Computed properties of K2Zn3N2Te (P6/mmm)

K2Zn3N2Te was modelled from Cs2Zn3N2S (P6/mmm; itself a randomly generated crystal) by replacing S by Te, then replacing Cs by K.

Method
VASP relaxed the cell in LDA, with PBE PAW potentials (N, K_sv, Zn, Te), a 520 eV cutoff, Gaussian smearing of 0.1 eV. A copy was also relaxed with the machine-learned potential MACE-MPA-0.

Computing times, on virtual CPUs of a shared server
Method | k-points | One run
LDA (VASP) | 8×8×6 | 4.1 min on 1 CPU
MACE-MPA-0 | n/a | under 1 s on 1 CPU
One run is the wall time to compute the 8-atom cell from scratch, at fixed geometry with those k-points, plus any analysis of its bands, orbitals and charges, which differs between methods.

A machine-learned potential finds that this structure, once disturbed, distorts and gains at least 25 meV per atom. Spin-orbit coupling is left out of the properties listed below, though the crystal holds Te.

Structure
{"space_group": "P6/mmm (No. 191)", "abc_angstrom": [6.173, 6.173, 5.827], "angles": [90, 90, 120], "sites": [["N", "2c", 0.3333, 0.6667, 0], ["Te", "1b", 0, 0, 0.5], ["Zn", "3f", 0, 0.5, 0], ["K", "2d", 0.3333, 0.6667, 0.5]]}

Properties
Property | Method and value
Band gap (eV) | LDA gives 0.78
Formation energy (eV/atom) | LDA gives −0.279, MACE-MPA-0 gives −0.200
Volume per atom (Å³) | LDA gives 24.04, MACE-MPA-0 gives 26.29
Bulk modulus (GPa) | MACE-MPA-0 gives 38
Harmonic-mean electron mass (m_e) | LDA gives 0.194
Harmonic-mean hole mass (m_e) | LDA gives 0.54

In LDA the gap is direct; the valence edge is mainly Te p.

Stability
At 0 K, MACE-MPA-0 finds it unstable, with imaginary vibration at the zone centre (down to 49i cm⁻¹).